Relaxed structures from a DFT study of interstitial H near the interface of SiO2 on the polar faces of GaN

They can include metastable forms and reference structures, such as a clean host or a free molecule. Learned potentials proposed many of the starting structures, and made any amorphous part.

A periodic cell (Ga79H7N75O73Si33, net moment 1 μB), relaxed in HSE06:
267
Lattice="11.4786 0 0 -0.4415 11.4701 0 0.483 -0.349 25.1699" pbc="T T T"
N 2.295 8.836 0.406
N 8.46 7.215 0.514
N 4.617 11.134 0.582
N 9.38 4.195 0.707
N 3.225 5.74 0.721
N 0.116 6.492 0.721
N 5.409 8.025 0.694
N 1.871 0.488 0.831
N 6.246 4.889 0.75
N 10.717 9.576 0.837
N 10.309 1.202 0.91
N 7.197 1.938 0.905
N 1.008 3.484 0.855
N 7.725 10.362 0.852
N 4.107 2.723 0.971
Ga 4.065 9.369 1.198
Ga 3.713 0.879 1.346
Ga 8.011 5.443 1.267
Ga 1.88 7.068 1.26
Ga 10.256 7.749 1.259
Ga 7.198 8.558 1.328
Ga 1.044 10.103 1.313
Ga 6.764 0.125 1.387
Ga 8.975 2.444 1.44
Ga 2.764 4.002 1.438
Ga 11.121 4.753 1.365
Ga 4.997 6.214 1.373
Ga 0.557 1.719 1.5
Ga 5.875 3.193 1.528
Ga 9.46 10.9 1.497
H 2.844 10.503 2.206
N 1.897 7.055 3.247
N 10.249 7.78 3.248
N 6.75 0.127 3.348
N 3.679 0.906 3.349
N 11.145 4.732 3.323
N 8.057 5.501 3.258
N 4.987 6.258 3.315
N 7.194 8.54 3.281
N 4.107 9.309 3.251
N 1.006 10.073 3.3
N 0.58 1.686 3.421
N 8.95 2.445 3.392
N 5.867 3.197 3.441
N 2.764 3.988 3.371
N 9.413 10.854 3.42
Ga 3.215 5.779 3.947
Ga 0.12 6.53 3.904
Ga 8.508 7.263 3.938
Ga 5.43 8.039 3.936
Ga 2.345 8.815 3.943
Ga 1.905 0.387 3.973
Ga 10.286 1.177 4.025
Ga 7.189 1.906 4.01
Ga 4.083 2.696 4.008
Ga 0.998 3.482 3.997
Ga 9.374 4.247 3.963
Ga 6.316 5 3.981
Ga 10.727 9.543 3.954
Ga 7.633 10.32 3.972
Ga 4.549 11.088 3.973
N 1.892 0.383 5.924
N 7.173 1.916 5.946
N 0.996 3.464 5.928
N 9.369 4.247 5.914
N 6.304 5.003 5.927
N 3.227 5.766 5.894
N 0.126 6.524 5.877
N 8.505 7.277 5.901
N 5.428 8.047 5.904
N 2.349 8.828 5.901
N 10.743 9.557 5.905
N 7.633 10.323 5.927
N 4.545 11.091 5.933
N 10.284 1.165 5.971
N 4.076 2.697 5.956
Ga 8.938 2.454 6.535
Ga 11.146 4.733 6.529
Ga 1.904 7.037 6.506
Ga 10.269 7.79 6.538
Ga 9.412 10.82 6.545
Ga 6.756 0.129 6.569
Ga 3.649 0.895 6.556
Ga 0.592 1.675 6.566
Ga 5.858 3.218 6.555
Ga 2.748 3.997 6.555
Ga 8.052 5.51 6.591
Ga 4.983 6.269 6.573
Ga 7.19 8.547 6.572
Ga 4.113 9.309 6.574
Ga 1.012 10.082 6.574
N 1.926 7.041 8.433
N 6.764 0.134 8.524
N 3.642 0.898 8.506
N 0.606 1.665 8.521
N 8.92 2.451 8.462
N 5.844 3.225 8.501
N 2.716 4.007 8.495
N 11.139 4.712 8.472
N 4.987 6.267 8.535
N 10.261 7.794 8.491
N 7.198 8.553 8.535
N 4.127 9.31 8.548
N 1.014 10.088 8.549
N 9.433 10.807 8.494
N 8.031 5.506 8.554
Ga 10.267 1.169 9.009
Ga 0.157 6.516 8.998
Ga 7.164 1.945 9.126
Ga 4.048 2.725 9.058
Ga 9.371 4.217 9.124
Ga 2.331 8.791 9.137
Ga 4.545 11.129 9.12
Ga 1.906 0.392 9.223
Ga 0.974 3.457 9.182
Ga 6.263 4.98 9.238
Ga 3.213 5.768 9.175
Ga 8.51 7.279 9.196
Ga 5.461 8.021 9.202
Ga 10.746 9.539 9.204
Ga 7.673 10.337 9.164
N 10.232 1.18 10.885
N 3.985 2.756 10.941
N 0.219 6.517 10.863
N 7.123 1.953 11.073
N 9.354 4.203 11.062
N 3.224 5.762 11.097
N 2.372 8.797 11.085
N 7.74 10.365 11.11
N 4.532 11.147 11.102
N 0.894 3.426 11.203
N 6.214 4.952 11.25
N 8.507 7.267 11.173
N 5.483 8.048 11.22
N 10.79 9.482 11.243
N 1.928 0.402 11.279
Ga 4.127 9.337 11.461
Ga 11.1 4.84 11.599
Ga 6.798 0.157 11.69
Ga 3.746 1.044 11.726
Ga 0.433 1.57 11.691
Ga 8.92 2.412 11.654
Ga 5.717 3.115 11.716
Ga 10.346 7.592 11.662
Ga 9.538 10.905 11.668
Ga 2.713 3.994 11.781
Ga 8.018 5.446 11.765
Ga 1.891 6.997 11.776
Ga 7.268 8.618 11.878
Ga 1.095 10.03 11.915
Ga 4.91 6.264 11.955
O 10.623 6.038 13.051
O 10.959 0.33 13.17
O 4.875 2.05 13.198
H 2.722 3.925 13.31
H 1.67 6.935 13.289
O 6.646 -0.155 13.431
O 8.949 1.993 13.416
O 8.184 5.299 13.554
O 7.397 8.949 13.668
O 1.48 9.762 13.658
O 4.784 6.379 13.779
Si 9.827 0.929 14.238
Si 9.602 5.573 14.24
Si 7.073 10.367 14.388
O 8.5 11.124 14.726
Si 4.949 2.417 14.803
O 6.051 3.624 14.881
O 3.147 8.061 14.924
Si 2.38 9.482 14.947
O 10.141 4.247 14.963
O 3.548 10.618 14.969
Si 3.922 6.659 15.116
O 3.5 2.904 15.324
O 2.811 5.471 15.307
O 9.613 6.816 15.275
O 10.583 1.676 15.453
O 5.412 1.189 15.73
O 0.974 3.493 15.681
O 6.109 10.247 15.698
Si 10.888 3.197 15.93
Si 2.485 4.013 15.922
O 7.366 5.822 16.033
Si 4.739 11.07 15.974
Si 6.772 4.297 16.169
O 1.519 9.561 16.298
Si 8.513 6.925 16.44
O 4.78 6.758 16.53
O 7.898 3.281 16.707
O 8.181 8.5 16.667
O 10.488 9.849 16.851
O 5.622 4.424 17.306
O 10.343 3.333 17.466
O 2.619 4.109 17.505
Si 0.481 9.574 17.504
Si 9.014 9.631 17.491
O 4.25 10.793 17.487
O 8.105 10.954 17.684
Si 5.266 5.916 17.851
O 9.109 6.445 17.863
Si 8.816 3.186 18.046
O 0.521 8.149 18.293
O 0.89 10.778 18.525
O 6.597 6.409 18.683
O 8.569 1.802 18.821
Si 2.744 4.851 18.913
O 4.059 5.803 18.912
Si 4.883 -0.198 19.02
Si 8.01 0.3 18.992
O 9.378 9.187 19.011
O 8.355 4.344 19.092
Si 8.13 5.95 19.058
O 6.423 0.252 19.155
O 1.454 5.783 19.202
O 3.995 1.135 19.276
Si 0.984 7.282 19.584
O 2.903 3.634 19.942
O 4.028 10.025 19.997
Si 1.193 -0.156 20.053
O 2.263 8.028 20.226
O 1.651 1.38 20.273
Si 3.129 2.08 20.277
O 8.156 11.072 20.336
O 8.596 6.607 20.448
Si 9.434 10.093 20.358
O 10.698 11.085 20.489
O 11.224 7.123 20.638
Si 2.869 9.353 20.926
O 1.684 10.444 21.036
Si 9.764 7.353 21.288
O 9.474 8.937 21.47
O 3.964 2.183 21.654
O 5.359 0.045 22.336
O 3.237 8.907 22.45
Si 4.833 1.479 22.799
O 9.65 6.751 22.814
O 5.731 8.961 23.414
O 4.927 4.48 23.506
O 1.111 7.65 23.501
O 6.041 2.245 23.569
O 9.787 2.237 23.625
O 8.366 4.417 23.646
O 11.061 4.601 23.551
O 2.336 5.053 23.57
O 1.117 1.185 23.717
O 6.979 6.568 23.663
O 7.812 -0.247 23.804
O 4.287 6.912 23.807
O 8.324 8.637 23.838
Si 2.287 8.695 23.765
O 9.925 10.647 23.849
Ga 5.627 10.706 23.769
O 3.696 1.044 23.94
Ga 0.768 5.903 23.928
Si 8.532 7.052 23.942
O 1.666 10.204 23.865
Ga 6.606 4.005 23.966
Ga 10.857 0.895 24.103
Si 9.795 3.774 24.053
Si 3.785 5.388 24.094
Si 5.742 7.563 24.092
Si 2.311 0.285 24.246
Si 8.458 10.167 24.255
H 1.501 3.08 25.003
H 11.143 9.349 24.993
H 7.652 1.554 25.05
H 4.669 2.391 25.127

A periodic cell (Ga79H7N75O73Si33, charge -1), relaxed in HSE06:
267
Lattice="11.4786 0 0 -0.4415 11.4701 0 0.483 -0.349 25.1699" pbc="T T T"
N 2.271 8.786 0.337
N 8.462 7.228 0.528
N 4.669 11.161 0.544
N 9.378 4.207 0.715
N 3.229 5.731 0.727
N 0.106 6.503 0.724
N 5.387 8.056 0.716
N 1.836 0.537 0.798
N 6.237 4.893 0.764
N 10.305 1.217 0.917
N 7.204 1.953 0.91
N 1.004 3.506 0.863
N 10.768 9.597 0.873
N 7.747 10.37 0.856
N 4.095 2.683 0.999
Ga 1.882 7.073 1.238
Ga 3.992 9.45 1.242
Ga 8.005 5.453 1.271
Ga 10.268 7.779 1.269
Ga 7.18 8.574 1.336
Ga 6.777 0.133 1.38
Ga 3.693 0.798 1.385
Ga 8.974 2.456 1.447
Ga 2.774 3.989 1.443
Ga 11.118 4.769 1.369
Ga 4.994 6.238 1.379
Ga 1.149 10.132 1.354
Ga 0.553 1.738 1.5
Ga 5.857 3.185 1.529
Ga 9.488 10.903 1.501
H 2.809 10.516 1.954
N 1.905 7.068 3.243
N 11.149 4.741 3.332
N 8.061 5.504 3.267
N 4.997 6.256 3.327
N 10.252 7.785 3.262
N 7.206 8.541 3.294
N 4.15 9.283 3.31
N 0.987 10.073 3.35
N 6.751 0.13 3.351
N 3.683 0.92 3.39
N 0.584 1.692 3.428
N 8.953 2.451 3.403
N 5.87 3.199 3.449
N 2.768 3.995 3.382
N 9.412 10.86 3.432
Ga 3.218 5.791 3.941
Ga 0.132 6.543 3.899
Ga 8.515 7.267 3.939
Ga 2.366 8.841 3.932
Ga 1.913 0.381 3.973
Ga 10.291 1.181 4.025
Ga 7.189 1.906 4.008
Ga 4.085 2.696 4.013
Ga 1.003 3.487 3.996
Ga 9.378 4.253 3.965
Ga 6.319 4.999 3.979
Ga 5.441 8.038 3.955
Ga 10.729 9.55 3.965
Ga 7.633 10.325 3.969
Ga 4.541 11.074 3.967
N 1.894 0.389 5.938
N 0.999 3.469 5.935
N 9.374 4.25 5.923
N 6.31 5.002 5.936
N 3.232 5.771 5.899
N 0.133 6.528 5.884
N 8.511 7.277 5.911
N 5.443 8.04 5.935
N 2.354 8.831 5.913
N 10.738 9.558 5.927
N 7.636 10.325 5.936
N 4.551 11.094 5.947
N 10.288 1.168 5.98
N 7.177 1.918 5.953
N 4.081 2.705 5.973
Ga 8.941 2.456 6.534
Ga 11.151 4.739 6.526
Ga 1.911 7.044 6.505
Ga 10.274 7.79 6.54
Ga 9.412 10.824 6.547
Ga 6.758 0.13 6.567
Ga 3.654 0.898 6.55
Ga 0.596 1.678 6.564
Ga 5.863 3.219 6.556
Ga 2.753 4.003 6.553
Ga 8.056 5.512 6.591
Ga 4.988 6.267 6.576
Ga 7.199 8.548 6.578
Ga 4.12 9.309 6.568
Ga 1.016 10.083 6.567
N 1.93 7.041 8.439
N 6.77 0.136 8.531
N 3.645 0.9 8.512
N 0.608 1.669 8.529
N 8.924 2.453 8.468
N 5.849 3.226 8.509
N 2.72 4.011 8.501
N 11.142 4.715 8.477
N 4.991 6.264 8.545
N 10.265 7.793 8.501
N 7.205 8.554 8.548
N 9.435 10.811 8.504
N 8.034 5.507 8.562
N 4.131 9.31 8.558
N 1.017 10.089 8.555
Ga 10.27 1.172 9.01
Ga 0.162 6.517 9
Ga 7.168 1.945 9.126
Ga 4.052 2.727 9.054
Ga 9.375 4.218 9.124
Ga 2.335 8.793 9.133
Ga 4.549 11.13 9.114
Ga 1.909 0.392 9.214
Ga 0.979 3.461 9.177
Ga 6.267 4.98 9.239
Ga 3.216 5.77 9.176
Ga 8.515 7.279 9.199
Ga 5.466 8.02 9.199
Ga 10.75 9.542 9.198
Ga 7.676 10.339 9.167
N 10.236 1.182 10.891
N 3.989 2.756 10.942
N 0.222 6.517 10.869
N 7.127 1.953 11.078
N 9.357 4.202 11.066
N 3.228 5.763 11.103
N 2.373 8.797 11.087
N 7.743 10.366 11.117
N 4.536 11.147 11.102
N 0.899 3.429 11.204
N 8.511 7.266 11.182
N 5.486 8.046 11.226
N 10.792 9.483 11.245
N 1.93 0.402 11.283
N 6.217 4.952 11.258
Ga 4.13 9.336 11.45
Ga 11.103 4.839 11.599
Ga 6.798 0.156 11.69
Ga 3.747 1.042 11.717
Ga 0.44 1.575 11.679
Ga 8.923 2.411 11.657
Ga 5.72 3.114 11.713
Ga 10.349 7.597 11.657
Ga 9.541 10.904 11.669
Ga 2.717 3.995 11.78
Ga 8.021 5.444 11.767
Ga 1.894 6.998 11.777
Ga 7.27 8.618 11.879
Ga 1.096 10.029 11.912
Ga 4.913 6.265 11.956
O 10.631 6.026 13.061
O 10.949 0.315 13.179
O 4.876 2.046 13.2
H 2.723 3.923 13.31
H 1.674 6.934 13.29
O 6.643 -0.155 13.433
O 8.949 1.991 13.422
O 8.187 5.292 13.557
O 7.396 8.948 13.672
O 1.471 9.751 13.659
O 4.781 6.378 13.786
Si 9.822 0.922 14.241
Si 9.603 5.566 14.243
Si 7.067 10.364 14.389
O 8.488 11.125 14.74
Si 4.945 2.408 14.803
O 6.046 3.615 14.888
O 3.139 8.054 14.937
Si 2.37 9.474 14.948
O 10.134 4.243 14.979
O 3.537 10.612 14.969
Si 3.916 6.651 15.12
O 3.494 2.895 15.32
O 2.804 5.463 15.305
O 9.607 6.811 15.279
O 10.579 1.669 15.457
O 5.403 1.18 15.733
O 0.969 3.485 15.687
O 6.098 10.237 15.696
Si 10.882 3.188 15.938
Si 2.481 4.004 15.92
O 7.357 5.815 16.034
Si 4.729 11.06 15.974
Si 6.767 4.29 16.174
O 1.504 9.556 16.295
Si 8.504 6.917 16.442
O 4.77 6.744 16.537
O 7.896 3.276 16.711
O 8.169 8.491 16.669
O 10.473 9.843 16.846
O 5.619 4.414 17.312
O 10.338 3.319 17.475
O 2.625 4.099 17.501
Si 0.466 9.569 17.502
Si 9.002 9.626 17.491
O 4.243 10.773 17.486
O 8.091 10.948 17.682
Si 5.257 5.904 17.859
O 9.1 6.435 17.864
Si 8.809 3.177 18.053
O 0.501 8.141 18.285
O 0.874 10.777 18.516
O 6.59 6.399 18.686
O 8.556 1.793 18.823
Si 2.731 4.837 18.913
O 4.05 5.787 18.918
Si 4.868 -0.213 19.02
Si 7.996 0.29 18.995
O 9.366 9.183 19.008
O 8.35 4.337 19.096
Si 8.124 5.945 19.065
O 6.409 0.242 19.151
O 1.437 5.769 19.179
O 3.979 1.123 19.251
Si 0.971 7.269 19.575
O 2.878 3.618 19.936
O 4.011 10.014 19.996
Si 1.184 -0.17 20.053
O 2.263 8.005 20.193
O 1.659 1.359 20.287
Si 3.135 2.066 20.276
O 8.142 11.058 20.334
O 8.59 6.607 20.448
Si 9.426 10.087 20.358
O 10.682 11.091 20.472
O 11.212 7.107 20.627
Si 2.856 9.323 20.925
O 1.657 10.401 21.018
Si 9.76 7.344 21.299
O 9.481 8.931 21.465
O 4.012 2.182 21.618
O 5.366 0.039 22.343
O 3.214 8.86 22.435
Si 4.848 1.479 22.798
O 9.636 6.742 22.815
O 5.744 8.963 23.398
O 4.905 4.443 23.517
O 1.044 7.675 23.456
O 6.067 2.24 23.555
O 9.789 2.247 23.631
O 11.055 4.612 23.555
O 2.33 5.089 23.573
O 1.106 1.196 23.664
O 8.359 4.418 23.656
O 6.981 6.58 23.695
O 7.852 -0.248 23.77
O 4.319 6.89 23.796
O 8.349 8.644 23.835
Si 2.249 8.689 23.76
O 1.695 10.227 23.831
Ga 5.658 10.711 23.778
O 3.679 1.087 23.908
Ga 0.754 5.929 23.932
O 9.956 10.649 23.861
Ga 6.595 4.003 23.983
Si 8.532 7.06 23.961
Ga 10.863 0.906 24.112
Si 9.791 3.783 24.062
Si 3.788 5.387 24.102
Si 5.74 7.584 24.117
Si 2.302 0.311 24.227
Si 8.485 10.172 24.259
H 1.499 3.1 25.011
H 11.206 9.368 25.028
H 7.658 1.569 25.056
H 4.632 2.327 25.154

A periodic cell (Ga79H7N75O73Si33, charge -1), relaxed in HSE06:
267
Lattice="11.4786 0 0 -0.4415 11.4701 0 0.483 -0.349 25.1699" pbc="T T T"
N 2.233 8.935 0.324
N 8.5 7.207 0.513
N 3.236 5.636 0.636
N 5.513 8.039 0.637
N 4.582 11.058 0.635
N 9.389 4.202 0.733
N 0.195 6.51 0.749
N 1.881 0.474 0.844
N 6.231 4.904 0.754
N 10.693 9.582 0.843
N 10.307 1.203 0.933
N 7.192 1.929 0.924
N 1 3.47 0.872
N 7.729 10.374 0.866
N 4.121 2.681 0.99
Ga 4.036 9.227 1.247
Ga 8.002 5.449 1.266
Ga 2.025 7.106 1.29
Ga 10.299 7.736 1.264
Ga 7.236 8.558 1.321
Ga 1.021 10.1 1.304
Ga 6.738 0.106 1.397
Ga 3.724 0.843 1.365
Ga 2.772 3.969 1.419
Ga 11.145 4.776 1.374
Ga 4.946 6.266 1.361
Ga 0.56 1.711 1.515
Ga 8.971 2.449 1.454
Ga 5.875 3.204 1.531
Ga 9.451 10.905 1.514
H 3.54 7.653 1.893
N 11.137 4.725 3.338
N 8.055 5.503 3.266
N 4.99 6.258 3.328
N 1.842 7.029 3.339
N 10.244 7.779 3.26
N 7.19 8.545 3.285
N 4.108 9.376 3.305
N 1.027 10.069 3.278
N 6.756 0.135 3.365
N 3.675 0.899 3.351
N 0.584 1.679 3.437
N 8.951 2.444 3.408
N 2.766 3.985 3.367
N 9.419 10.851 3.438
N 5.867 3.2 3.451
Ga 3.206 5.785 3.947
Ga 0.098 6.52 3.934
Ga 8.499 7.269 3.936
Ga 5.403 8.062 3.92
Ga 2.359 8.805 3.933
Ga 10.749 9.54 3.945
Ga 1.914 0.372 3.966
Ga 10.288 1.177 4.03
Ga 7.189 1.91 4.013
Ga 4.078 2.691 3.997
Ga 1.001 3.484 3.995
Ga 9.37 4.248 3.964
Ga 6.31 5.008 3.979
Ga 7.632 10.32 3.973
Ga 4.551 11.105 3.992
N 1.894 0.381 5.928
N 0.995 3.465 5.935
N 9.367 4.246 5.924
N 6.304 5.003 5.937
N 3.228 5.761 5.908
N 0.108 6.519 5.916
N 8.5 7.279 5.909
N 5.426 8.051 5.91
N 2.347 8.831 5.913
N 10.747 9.556 5.907
N 7.634 10.325 5.937
N 10.284 1.165 5.982
N 7.173 1.919 5.956
N 4.074 2.697 5.958
N 4.548 11.105 5.962
Ga 8.937 2.455 6.536
Ga 11.142 4.728 6.536
Ga 1.9 7.037 6.497
Ga 10.262 7.792 6.543
Ga 9.414 10.818 6.54
Ga 6.759 0.134 6.574
Ga 3.648 0.9 6.559
Ga 0.595 1.673 6.56
Ga 5.855 3.22 6.552
Ga 2.75 3.998 6.553
Ga 8.05 5.511 6.59
Ga 4.981 6.273 6.567
Ga 7.184 8.547 6.568
Ga 4.111 9.314 6.567
Ga 1.015 10.079 6.572
N 1.926 7.04 8.435
N 6.768 0.136 8.535
N 3.64 0.901 8.516
N 0.606 1.665 8.525
N 8.921 2.451 8.469
N 5.843 3.225 8.507
N 2.717 4.006 8.501
N 11.139 4.708 8.485
N 4.988 6.268 8.54
N 10.258 7.796 8.503
N 7.198 8.554 8.542
N 9.434 10.807 8.498
N 8.031 5.506 8.562
N 4.128 9.311 8.557
N 1.014 10.089 8.556
Ga 10.268 1.169 9.007
Ga 0.158 6.516 8.994
Ga 7.164 1.946 9.127
Ga 4.049 2.727 9.059
Ga 9.37 4.217 9.126
Ga 2.332 8.79 9.13
Ga 4.547 11.13 9.115
Ga 1.905 0.391 9.219
Ga 0.976 3.456 9.18
Ga 6.263 4.982 9.235
Ga 3.213 5.77 9.171
Ga 8.508 7.28 9.197
Ga 5.461 8.021 9.198
Ga 10.747 9.541 9.202
Ga 7.675 10.337 9.163
N 10.234 1.18 10.888
N 3.988 2.756 10.947
N 0.22 6.517 10.864
N 7.126 1.954 11.079
N 9.355 4.202 11.067
N 3.226 5.762 11.1
N 2.372 8.796 11.083
N 7.742 10.365 11.115
N 4.535 11.147 11.105
N 0.898 3.426 11.207
N 8.508 7.266 11.181
N 5.484 8.048 11.226
N 10.792 9.483 11.248
N 1.929 0.402 11.282
N 6.216 4.952 11.256
Ga 4.126 9.336 11.45
Ga 11.102 4.839 11.595
Ga 6.798 0.156 11.689
Ga 3.745 1.042 11.718
Ga 0.437 1.572 11.685
Ga 8.923 2.411 11.655
Ga 5.72 3.116 11.716
Ga 10.348 7.595 11.655
Ga 9.54 10.905 11.668
Ga 2.716 3.996 11.783
Ga 8.019 5.444 11.768
Ga 1.892 6.997 11.772
Ga 7.269 8.619 11.88
Ga 1.098 10.029 11.91
Ga 4.912 6.265 11.954
O 10.633 6.03 13.055
O 10.96 0.325 13.176
O 4.883 2.053 13.204
H 2.723 3.93 13.313
H 1.676 6.938 13.287
O 6.654 -0.145 13.435
O 8.958 1.999 13.422
O 8.192 5.292 13.558
O 7.4 8.955 13.672
O 1.494 9.762 13.654
O 4.788 6.377 13.784
Si 9.832 0.931 14.24
Si 9.609 5.571 14.241
Si 7.077 10.372 14.39
O 8.501 11.131 14.736
Si 4.957 2.417 14.806
O 6.061 3.622 14.89
O 3.156 8.062 14.935
Si 2.388 9.483 14.946
O 10.148 4.253 14.98
O 3.554 10.62 14.974
Si 3.931 6.658 15.121
O 3.508 2.906 15.328
O 2.817 5.473 15.318
O 9.616 6.821 15.271
O 10.592 1.678 15.455
O 5.417 1.19 15.738
O 0.983 3.494 15.694
O 6.113 10.249 15.7
Si 10.896 3.197 15.938
Si 2.495 4.013 15.931
O 7.373 5.821 16.034
Si 4.744 11.071 15.98
Si 6.783 4.296 16.175
O 1.518 9.565 16.289
Si 8.519 6.925 16.439
O 4.791 6.754 16.535
O 7.911 3.281 16.713
O 8.18 8.498 16.671
O 10.486 9.841 16.843
O 5.636 4.423 17.314
O 10.354 3.327 17.476
O 2.64 4.105 17.512
Si 0.483 9.586 17.498
Si 9.015 9.631 17.492
O 4.258 10.788 17.493
O 8.107 10.956 17.684
Si 5.281 5.916 17.857
O 9.123 6.442 17.858
Si 8.827 3.186 18.055
O 0.543 8.171 18.3
O 0.879 10.815 18.492
O 6.615 6.412 18.683
O 8.577 1.802 18.826
Si 2.758 4.85 18.921
O 4.076 5.801 18.918
Si 4.887 -0.195 19.027
Si 8.014 0.3 18.997
O 9.381 9.19 19.009
O 8.369 4.347 19.096
Si 8.149 5.956 19.063
O 6.427 0.262 19.153
O 1.469 5.79 19.184
O 3.996 1.14 19.264
Si 1.009 7.289 19.585
Si 1.191 -0.144 20.032
O 2.914 3.635 19.95
O 4.037 10.035 20.009
O 2.3 8.017 20.22
O 1.663 1.385 20.276
Si 3.145 2.079 20.286
O 8.154 11.065 20.337
O 8.622 6.62 20.442
Si 9.441 10.098 20.358
O 10.693 11.109 20.459
O 11.244 7.128 20.626
Si 2.873 9.354 20.933
O 1.668 10.424 20.986
Si 9.791 7.358 21.294
O 9.505 8.944 21.466
O 3.994 2.167 21.647
O 5.347 0.032 22.387
O 3.206 8.936 22.466
Si 4.842 1.479 22.828
O 9.677 6.753 22.806
O 5.777 8.944 23.328
O 4.962 4.506 23.385
O 2.36 5.121 23.462
O 1.047 7.702 23.478
O 6.039 2.256 23.596
O 9.797 2.265 23.633
O 11.084 4.632 23.608
O 7.026 6.57 23.614
O 8.383 4.429 23.666
O 7.767 -0.261 23.843
O 1.109 1.266 23.778
O 4.337 6.911 23.831
Si 2.204 8.771 23.762
O 1.575 10.286 23.776
Ga 5.584 10.651 23.819
O 9.899 10.69 23.833
O 3.678 1.077 23.948
Si 8.565 7.053 23.945
O 8.374 8.643 23.852
Ga 6.606 4.034 23.972
Si 3.813 5.378 24.034
Ga 0.814 5.941 23.956
Ga 10.851 0.92 24.131
Si 9.813 3.797 24.082
Si 5.794 7.567 24.062
Si 2.294 0.322 24.26
Si 8.448 10.179 24.269
H 1.476 3.051 25.022
H 11.113 9.348 24.998
H 7.643 1.549 25.069
H 4.69 2.352 25.146
